Relaxed structures from a DFT study of the etch step *Cu + *Cl → CuCl(g) (the Cu is an adatom, and takes Cl from the terrace) on Cu(111) with 1.1 Cl per nm² on its terrace

They can include metastable forms and reference structures, such as a clean host or a free molecule. Learned potentials proposed many of the starting structures, and made any amorphous part.

A slab (ClCu65), relaxed in r2SCAN+rVV10 with the first 32 atoms held:
66
Lattice="10.07 0 0 -5.035 8.7209 0 0 0 20" pbc="T T F"
Cu 0 1.454 6
Cu 2.518 1.454 6
Cu 5.035 1.454 6
Cu 7.553 1.454 6
Cu -1.259 3.634 6
Cu 1.259 3.634 6
Cu 3.776 3.634 6
Cu 6.294 3.634 6
Cu -2.517 5.814 6
Cu 0 5.814 6
Cu 2.517 5.814 6
Cu 5.035 5.814 6
Cu -3.776 7.994 6
Cu -1.259 7.994 6
Cu 1.259 7.994 6
Cu 3.776 7.994 6
Cu 1.259 0.727 8.056
Cu 3.776 0.727 8.056
Cu 6.294 0.727 8.056
Cu 8.811 0.727 8.056
Cu 0 2.907 8.056
Cu 2.517 2.907 8.056
Cu 5.035 2.907 8.056
Cu 7.552 2.907 8.056
Cu -1.259 5.087 8.056
Cu 1.259 5.087 8.056
Cu 3.776 5.087 8.056
Cu 6.294 5.087 8.056
Cu -2.518 7.267 8.056
Cu 0 7.267 8.056
Cu 2.518 7.267 8.056
Cu 5.035 7.267 8.056
Cu 2.511 0.012 10.089
Cu -1.259 2.181 10.105
Cu 1.255 2.181 10.077
Cu 3.767 2.18 10.075
Cu 6.28 2.182 10.105
Cu 0 4.359 10.096
Cu 2.511 4.383 10.114
Cu 5.025 4.362 10.094
Cu 7.546 4.365 10.097
Cu -1.264 6.547 10.092
Cu 1.264 6.544 10.127
Cu 3.761 6.545 10.128
Cu 6.287 6.548 10.092
Cu 0.008 8.718 10.132
Cu 2.512 8.715 10.117
Cu 5.013 8.719 10.133
Cu 2.511 1.43 12.125
Cu 7.545 1.49 12.116
Cu -1.274 3.639 12.139
Cu 1.218 3.635 12.125
Cu 3.808 3.635 12.119
Cu 6.296 3.639 12.139
Cu -2.524 5.817 12.138
Cu -0.044 5.805 12.112
Cu 5.068 5.804 12.113
Cu -3.766 7.991 12.132
Cu -1.283 7.992 12.13
Cu 0.009 1.475 12.154
Cu 5.01 1.474 12.156
Cu 2.513 5.749 12.226
Cu 1.203 8.025 12.19
Cu 3.816 8.024 12.194
Cu 2.521 2.917 13.942
Cl 2.507 7.309 14.021

A slab (ClCu65), relaxed in r2SCAN+rVV10 with the first 32 atoms held:
66
Lattice="10.07 0 0 -5.035 8.7209 0 0 0 20" pbc="T T F"
Cu 0 1.454 6
Cu 2.518 1.454 6
Cu 5.035 1.454 6
Cu 7.553 1.454 6
Cu -1.259 3.634 6
Cu 1.259 3.634 6
Cu 3.776 3.634 6
Cu 6.294 3.634 6
Cu -2.517 5.814 6
Cu 0 5.814 6
Cu 2.517 5.814 6
Cu 5.035 5.814 6
Cu -3.776 7.994 6
Cu -1.259 7.994 6
Cu 1.259 7.994 6
Cu 3.776 7.994 6
Cu 1.259 0.727 8.056
Cu 3.776 0.727 8.056
Cu 6.294 0.727 8.056
Cu 8.811 0.727 8.056
Cu 0 2.907 8.056
Cu 2.517 2.907 8.056
Cu 5.035 2.907 8.056
Cu 7.552 2.907 8.056
Cu -1.259 5.087 8.056
Cu 1.259 5.087 8.056
Cu 3.776 5.087 8.056
Cu 6.294 5.087 8.056
Cu -2.518 7.267 8.056
Cu 0 7.267 8.056
Cu 2.518 7.267 8.056
Cu 5.035 7.267 8.056
Cu 2.527 -0.001 10.132
Cu 10.063 0.007 10.089
Cu -1.261 2.183 10.092
Cu 1.252 2.183 10.09
Cu 3.764 2.184 10.097
Cu 6.289 2.183 10.096
Cu -2.52 4.365 10.095
Cu -0.002 4.383 10.124
Cu 2.509 4.362 10.071
Cu 5.027 4.366 10.098
Cu -1.256 6.548 10.122
Cu 1.25 6.542 10.124
Cu 3.771 6.542 10.099
Cu 6.284 6.547 10.103
Cu -0.006 8.714 10.114
Cu 2.496 8.712 10.124
Cu -0.011 1.451 12.132
Cu 5.034 1.487 12.108
Cu 7.557 1.467 12.131
Cu -1.277 3.622 12.131
Cu 1.237 3.609 12.126
Cu 3.801 3.626 12.125
Cu 6.296 3.636 12.137
Cu -2.556 5.8 12.114
Cu 2.549 5.811 12.12
Cu -3.802 8 12.137
Cu 3.786 7.999 12.132
Cu 2.501 1.482 12.161
Cu -0.003 5.764 12.213
Cu 5.028 5.814 12.165
Cu -1.316 8.027 12.187
Cu 1.293 8.026 12.189
Cu 2.528 4.315 13.957
Cl -0.03 7.319 14.026

A slab (ClCu65), relaxed in r2SCAN+rVV10 with the first 32 atoms held:
66
Lattice="10.07 0 0 -5.035 8.7209 0 0 0 20" pbc="T T F"
Cu 0 1.454 6
Cu 2.518 1.454 6
Cu 5.035 1.454 6
Cu 7.553 1.454 6
Cu -1.259 3.634 6
Cu 1.259 3.634 6
Cu 3.776 3.634 6
Cu 6.294 3.634 6
Cu -2.517 5.814 6
Cu 0 5.814 6
Cu 2.517 5.814 6
Cu 5.035 5.814 6
Cu -3.776 7.994 6
Cu -1.259 7.994 6
Cu 1.259 7.994 6
Cu 3.776 7.994 6
Cu 1.259 0.727 8.056
Cu 3.776 0.727 8.056
Cu 6.294 0.727 8.056
Cu 8.811 0.727 8.056
Cu 0 2.907 8.056
Cu 2.517 2.907 8.056
Cu 5.035 2.907 8.056
Cu 7.552 2.907 8.056
Cu -1.259 5.087 8.056
Cu 1.259 5.087 8.056
Cu 3.776 5.087 8.056
Cu 6.294 5.087 8.056
Cu -2.518 7.267 8.056
Cu 0 7.267 8.056
Cu 2.518 7.267 8.056
Cu 5.035 7.267 8.056
Cu -0.006 0.017 10.113
Cu 2.511 0.006 10.105
Cu 5.024 0.001 10.094
Cu 7.548 0.015 10.115
Cu 1.244 2.183 10.119
Cu 3.767 2.186 10.089
Cu 6.298 2.179 10.115
Cu 8.806 2.184 10.123
Cu -2.512 4.357 10.113
Cu -0.011 4.357 10.119
Cu 2.511 4.364 10.064
Cu 5.025 4.366 10.091
Cu -1.263 6.544 10.104
Cu 1.254 6.539 10.09
Cu 3.769 6.54 10.091
Cu 6.282 6.542 10.098
Cu 5.015 1.448 12.124
Cu 1.269 3.648 12.124
Cu 3.791 3.621 12.121
Cu 6.262 3.655 12.114
Cu -2.532 5.832 12.13
Cu 2.507 5.844 12.122
Cu -3.776 7.986 12.134
Cu -1.269 7.998 12.138
Cu 1.236 7.993 12.124
Cu 3.772 7.969 12.116
Cu 0.025 1.431 12.189
Cu 7.507 1.437 12.186
Cu 2.524 1.459 12.154
Cu -1.274 3.678 12.185
Cu -0.001 5.829 12.15
Cu 5.018 5.813 12.16
Cl 8.792 2.176 14.025
Cu 2.562 4.389 13.963

A slab (ClCu65), relaxed in r2SCAN+rVV10 with the first 32 atoms held:
66
Lattice="10.07 0 0 -5.035 8.7209 0 0 0 22.5" pbc="T T F"
Cu 0 1.454 6
Cu 2.518 1.454 6
Cu 5.035 1.454 6
Cu 7.553 1.454 6
Cu -1.259 3.634 6
Cu 1.259 3.634 6
Cu 3.776 3.634 6
Cu 6.294 3.634 6
Cu -2.517 5.814 6
Cu 0 5.814 6
Cu 2.517 5.814 6
Cu 5.035 5.814 6
Cu -3.776 7.994 6
Cu -1.259 7.994 6
Cu 1.259 7.994 6
Cu 3.776 7.994 6
Cu 1.259 0.727 8.056
Cu 3.776 0.727 8.056
Cu 6.294 0.727 8.056
Cu 8.811 0.727 8.056
Cu 0 2.907 8.056
Cu 2.517 2.907 8.056
Cu 5.035 2.907 8.056
Cu 7.552 2.907 8.056
Cu -1.259 5.087 8.056
Cu 1.259 5.087 8.056
Cu 3.776 5.087 8.056
Cu 6.294 5.087 8.056
Cu -2.518 7.267 8.056
Cu 0 7.267 8.056
Cu 2.518 7.267 8.056
Cu 5.035 7.267 8.056
Cu 2.511 0.012 10.086
Cu -1.259 2.182 10.103
Cu 1.254 2.182 10.075
Cu 3.766 2.181 10.072
Cu 6.279 2.183 10.104
Cu 0 4.36 10.095
Cu 2.51 4.383 10.111
Cu 5.024 4.363 10.092
Cu 7.545 4.366 10.095
Cu -1.265 6.548 10.091
Cu 1.264 6.545 10.126
Cu 3.76 6.545 10.126
Cu 6.287 6.548 10.091
Cu 0.008 8.719 10.13
Cu 2.512 8.716 10.117
Cu 5.012 8.719 10.13
Cu 2.509 1.43 12.121
Cu 7.543 1.491 12.115
Cu -1.274 3.641 12.137
Cu 1.218 3.636 12.124
Cu 3.807 3.637 12.116
Cu 6.294 3.641 12.137
Cu -2.525 5.818 12.135
Cu -0.045 5.806 12.111
Cu 5.066 5.805 12.111
Cu -3.767 7.992 12.129
Cu -1.284 7.993 12.127
Cu 0.008 1.476 12.151
Cu 5.008 1.476 12.153
Cu 2.512 5.75 12.223
Cu 1.202 8.026 12.188
Cu 3.816 8.024 12.192
Cu 2.523 2.914 13.94
Cl 2.505 7.31 14.016

A slab (ClCu65), relaxed in r2SCAN+rVV10 with the first 32 atoms held:
66
Lattice="10.07 0 0 -5.035 8.7209 0 0 0 22.5" pbc="T T F"
Cu 0 1.454 6
Cu 2.518 1.454 6
Cu 5.035 1.454 6
Cu 7.553 1.454 6
Cu -1.259 3.634 6
Cu 1.259 3.634 6
Cu 3.776 3.634 6
Cu 6.294 3.634 6
Cu -2.517 5.814 6
Cu 0 5.814 6
Cu 2.517 5.814 6
Cu 5.035 5.814 6
Cu -3.776 7.994 6
Cu -1.259 7.994 6
Cu 1.259 7.994 6
Cu 3.776 7.994 6
Cu 1.259 0.727 8.056
Cu 3.776 0.727 8.056
Cu 6.294 0.727 8.056
Cu 8.811 0.727 8.056
Cu 0 2.907 8.056
Cu 2.517 2.907 8.056
Cu 5.035 2.907 8.056
Cu 7.552 2.907 8.056
Cu -1.259 5.087 8.056
Cu 1.259 5.087 8.056
Cu 3.776 5.087 8.056
Cu 6.294 5.087 8.056
Cu -2.518 7.267 8.056
Cu 0 7.267 8.056
Cu 2.518 7.267 8.056
Cu 5.035 7.267 8.056
Cu -0.007 0.014 10.098
Cu 2.511 0.013 10.097
Cu 1.252 2.195 10.114
Cu 3.77 2.183 10.106
Cu 6.286 2.181 10.103
Cu 8.803 2.184 10.108
Cu -0.003 4.35 10.083
Cu 2.507 4.351 10.082
Cu 5.024 4.362 10.108
Cu 7.55 4.362 10.108
Cu 6.287 6.55 10.094
Cu -1.273 6.551 10.083
Cu 1.253 6.556 10.101
Cu 3.779 6.552 10.083
Cu 0.012 8.709 10.144
Cu 2.493 8.71 10.142
Cu -0.004 1.466 12.142
Cu 2.506 1.464 12.142
Cu 5.023 1.468 12.139
Cu 7.549 1.468 12.141
Cu 6.286 3.636 12.141
Cu -2.545 5.818 12.131
Cu -0.076 5.802 12.055
Cu 2.58 5.803 12.054
Cu 5.048 5.819 12.132
Cu -3.784 8.006 12.14
Cu -1.295 8.004 12.129
Cu 3.797 8.005 12.13
Cu -1.262 3.635 12.165
Cu 3.764 3.636 12.162
Cu 1.252 3.652 12.208
Cu 1.249 7.982 12.306
Cu 1.252 5.387 13.934
Cl 1.265 7.475 14.627

A slab (ClCu65), relaxed in r2SCAN+rVV10 with the first 32 atoms held:
66
Lattice="10.07 0 0 -5.035 8.7209 0 0 0 22.5" pbc="T T F"
Cu 0 1.454 6
Cu 2.518 1.454 6
Cu 5.035 1.454 6
Cu 7.553 1.454 6
Cu -1.259 3.634 6
Cu 1.259 3.634 6
Cu 3.776 3.634 6
Cu 6.294 3.634 6
Cu -2.517 5.814 6
Cu 0 5.814 6
Cu 2.517 5.814 6
Cu 5.035 5.814 6
Cu -3.776 7.994 6
Cu -1.259 7.994 6
Cu 1.259 7.994 6
Cu 3.776 7.994 6
Cu 1.259 0.727 8.056
Cu 3.776 0.727 8.056
Cu 6.294 0.727 8.056
Cu 8.811 0.727 8.056
Cu 0 2.907 8.056
Cu 2.517 2.907 8.056
Cu 5.035 2.907 8.056
Cu 7.552 2.907 8.056
Cu -1.259 5.087 8.056
Cu 1.259 5.087 8.056
Cu 3.776 5.087 8.056
Cu 6.294 5.087 8.056
Cu -2.518 7.267 8.056
Cu 0 7.267 8.056
Cu 2.518 7.267 8.056
Cu 5.035 7.267 8.056
Cu -0.007 0.013 10.096
Cu 2.511 0.013 10.095
Cu 1.252 2.193 10.111
Cu 3.77 2.184 10.105
Cu 6.286 2.182 10.102
Cu 8.804 2.186 10.106
Cu -0.004 4.353 10.081
Cu 2.507 4.353 10.081
Cu 5.023 4.362 10.106
Cu 7.55 4.361 10.106
Cu 6.287 6.549 10.093
Cu -1.273 6.551 10.083
Cu 1.252 6.557 10.098
Cu 3.777 6.552 10.083
Cu 0.012 8.711 10.141
Cu 2.494 8.712 10.138
Cu -0.007 1.464 12.141
Cu 2.505 1.464 12.138
Cu 5.021 1.47 12.139
Cu 7.547 1.472 12.136
Cu 6.283 3.638 12.138
Cu -2.546 5.819 12.129
Cu -0.075 5.805 12.055
Cu 2.574 5.806 12.053
Cu 5.045 5.82 12.13
Cu -3.784 8.007 12.136
Cu -1.295 8.005 12.127
Cu 3.796 8.007 12.127
Cu -1.262 3.638 12.163
Cu 1.248 3.646 12.198
Cu 3.759 3.638 12.161
Cu 1.249 7.987 12.297
Cu 1.256 5.355 13.935
Cl 1.312 7.448 14.612

A slab (ClCu65), relaxed in r2SCAN+rVV10 with the first 32 atoms held:
66
Lattice="10.07 0 0 -5.035 8.7209 0 0 0 22.5" pbc="T T F"
Cu 0 1.454 6
Cu 2.518 1.454 6
Cu 5.035 1.454 6
Cu 7.553 1.454 6
Cu -1.259 3.634 6
Cu 1.259 3.634 6
Cu 3.776 3.634 6
Cu 6.294 3.634 6
Cu -2.517 5.814 6
Cu 0 5.814 6
Cu 2.517 5.814 6
Cu 5.035 5.814 6
Cu -3.776 7.994 6
Cu -1.259 7.994 6
Cu 1.259 7.994 6
Cu 3.776 7.994 6
Cu 1.259 0.727 8.056
Cu 3.776 0.727 8.056
Cu 6.294 0.727 8.056
Cu 8.811 0.727 8.056
Cu 0 2.907 8.056
Cu 2.517 2.907 8.056
Cu 5.035 2.907 8.056
Cu 7.552 2.907 8.056
Cu -1.259 5.087 8.056
Cu 1.259 5.087 8.056
Cu 3.776 5.087 8.056
Cu 6.294 5.087 8.056
Cu -2.518 7.267 8.056
Cu 0 7.267 8.056
Cu 2.518 7.267 8.056
Cu 5.035 7.267 8.056
Cu -0.001 0.001 10.091
Cu 2.515 0.005 10.106
Cu 5.025 0.007 10.101
Cu 7.545 0.002 10.1
Cu 1.252 2.171 10.076
Cu 3.766 2.194 10.112
Cu 6.282 2.188 10.103
Cu 8.806 2.186 10.099
Cu -0.01 4.382 10.118
Cu 2.512 4.363 10.072
Cu 5.018 4.362 10.112
Cu 7.541 4.366 10.101
Cu -1.245 6.533 10.145
Cu 1.236 6.541 10.115
Cu 6.288 6.54 10.106
Cu 3.782 6.552 10.075
Cu -0.014 1.444 12.125
Cu 5.022 1.469 12.139
Cu 7.54 1.461 12.139
Cu -1.287 3.625 12.126
Cu 1.243 3.576 12.059
Cu 6.275 3.638 12.14
Cu -2.539 5.814 12.14
Cu 2.561 5.857 12.052
Cu -3.783 7.998 12.137
Cu -1.271 8.014 12.14
Cu 1.252 8.026 12.126
Cu 3.777 8.011 12.126
Cu 2.509 1.457 12.165
Cu 3.756 3.644 12.218
Cu 5.028 5.819 12.165
Cu 0.002 5.815 12.296
Cu 2.256 4.521 13.949
Cl 0.468 5.623 14.613
